Relaxed structures: I41/amd Sn(110) on Pm-3m HfRu(100)

4 cells of Sn(110) on 5 of HfRu(100), with [001] along [010]; the film is strained by +1.1% and −2.5% in the plane and +0.8% along its normal. The learned potential PET-MAD placed the film on the substrate, for up to three pairs of terminations. DFT then relaxed up to 6 Å on each side of the interface, with the rest of the substrate held and the rest of the film rigid, and the same atoms of each slab alone.

The interface (Hf20Ru20Sn24), relaxed in r2SCAN+rVV10:
64
Lattice="3.2194 0 0 0 16.0972 0 0 0 38.4" pbc="T T F"
Hf 0.003 0.003 7.418
Hf 0.003 3.223 7.418
Hf 0.003 6.442 7.418
Hf 0.003 9.662 7.418
Hf 0.003 12.881 7.418
Ru 1.61 1.608 8.957
Ru 1.61 4.827 8.957
Ru 1.61 8.047 8.957
Ru 1.61 11.266 8.957
Ru 1.61 14.486 8.957
Hf 0.003 0 10.645
Hf 0.003 3.219 10.645
Hf 0.003 6.439 10.645
Hf 0.003 9.658 10.645
Hf 0.003 12.878 10.645
Ru 1.61 1.61 12.248
Ru 1.61 4.829 12.248
Ru 1.61 8.049 12.248
Ru 1.61 11.268 12.248
Ru 1.61 14.487 12.248
Hf 0.005 0.006 13.861
Hf 0.006 3.224 13.875
Hf 0.008 6.44 13.875
Hf 0.007 9.658 13.863
Hf 0.006 12.882 13.861
Ru 1.625 11.27 15.444
Ru 1.621 14.497 15.435
Ru 1.621 1.625 15.456
Ru 1.625 4.835 15.474
Ru 1.627 8.046 15.462
Hf 0.015 0.014 17.08
Hf 0.02 3.234 17.128
Hf 0.028 6.435 17.124
Hf 0.028 9.667 17.083
Hf 0.02 12.89 17.088
Ru 1.645 11.284 18.632
Ru 1.622 14.501 18.602
Ru 1.628 1.632 18.659
Ru 1.641 4.831 18.722
Ru 1.652 8.051 18.666
Sn 0.02 0.022 20.232
Sn 0.039 9.667 20.225
Sn 0.04 6.461 20.342
Sn 0.022 12.908 20.32
Sn 0.026 3.203 20.384
Sn 3.071 14.8 22.8
Sn 0.348 10.438 22.958
Sn 0.083 6.198 23.279
Sn 0.14 3.204 23.408
Sn 1.446 0.598 24.688
Sn 1.894 8.522 24.699
Sn 3.186 12.664 24.838
Sn 2.556 2.539 26.836
Sn 0.947 6.564 26.836
Sn 2.556 10.588 26.836
Sn 0.947 14.612 26.836
Sn 0.141 0.527 28.969
Sn 1.751 4.552 28.969
Sn 0.141 8.576 28.969
Sn 1.751 12.6 28.969
Sn 0.954 2.535 30.991
Sn 2.564 6.56 30.991
Sn 0.954 10.584 30.991
Sn 2.564 14.608 30.991

The strained slab of I41/amd Sn(110) alone (Sn24), relaxed in r2SCAN+rVV10:
24
Lattice="3.2194 0 0 0 16.0972 0 0 0 24" pbc="T T F"
Sn 2.922 0.898 6.833
Sn 1.308 4.93 6.836
Sn 2.923 8.949 6.833
Sn 1.306 12.976 6.836
Sn 1.25 2.723 8.804
Sn 2.856 6.748 8.807
Sn 1.252 10.771 8.806
Sn 2.854 14.795 8.807
Sn 1.462 0.617 10.94
Sn 3.072 4.641 10.941
Sn 1.464 8.665 10.941
Sn 3.071 12.688 10.94
Sn 2.787 2.47 13.006
Sn 1.177 6.495 13.006
Sn 2.787 10.519 13.006
Sn 1.177 14.543 13.006
Sn 0.372 0.459 15.14
Sn 1.981 4.483 15.14
Sn 0.372 8.507 15.14
Sn 1.981 12.531 15.14
Sn 1.185 2.467 17.161
Sn 2.795 6.491 17.161
Sn 1.185 10.515 17.161
Sn 2.795 14.54 17.161

The interface (Hf20Ru20Sn24), relaxed in r2SCAN+rVV10:
64
Lattice="3.2194 0 0 0 16.0972 0 0 0 38.4" pbc="T T F"
Ru 1.609 1.605 7.236
Ru 1.609 4.825 7.236
Ru 1.609 8.044 7.236
Ru 1.609 11.264 7.236
Ru 1.609 14.483 7.236
Hf 0.001 3.216 8.538
Hf 0.001 6.435 8.538
Hf 0.001 9.654 8.538
Hf 0.001 12.874 8.538
Hf 0.001 16.093 8.538
Ru 1.611 1.608 10.253
Ru 1.611 4.827 10.253
Ru 1.611 8.046 10.253
Ru 1.611 11.266 10.253
Ru 1.611 14.485 10.253
Hf 0 0 11.792
Hf 0 3.219 11.792
Hf 0 6.439 11.792
Hf 0 9.658 11.792
Hf 0 12.878 11.792
Ru 1.617 1.606 13.435
Ru 1.617 4.826 13.44
Ru 1.615 8.046 13.443
Ru 1.613 11.262 13.446
Ru 1.614 14.477 13.438
Hf 0.013 3.213 15.022
Hf 0.012 6.427 15.026
Hf 0.007 9.65 15.023
Hf 0.006 12.861 15.02
Hf 0.01 16.091 15.005
Ru 1.629 1.595 16.637
Ru 1.623 14.468 16.649
Ru 1.635 4.819 16.657
Ru 1.626 8.04 16.666
Ru 1.614 11.254 16.692
Hf 0.022 16.073 18.23
Hf 0.061 3.224 18.263
Hf 0.038 6.432 18.299
Hf 0.01 9.617 18.259
Hf 3.208 12.864 18.257
Sn 1.661 1.51 20.3
Sn 1.593 14.343 20.288
Sn 1.684 4.796 20.439
Sn 1.646 8.206 20.376
Sn 2.659 10.569 22.48
Sn 2.127 2.619 22.93
Sn 1.421 6.675 22.866
Sn 1.318 14.658 23.152
Sn 3.111 8.646 24.784
Sn 2.034 12.419 24.848
Sn 3.083 0.563 24.87
Sn 1.441 4.618 24.988
Sn 1.038 2.478 26.965
Sn 2.648 6.502 26.965
Sn 1.038 10.527 26.965
Sn 2.648 14.551 26.965
Sn 1.843 0.466 29.099
Sn 0.233 4.49 29.099
Sn 1.843 8.514 29.099
Sn 0.233 12.539 29.099
Sn 2.656 2.474 31.12
Sn 1.046 6.498 31.12
Sn 2.656 10.523 31.12
Sn 1.046 14.547 31.12
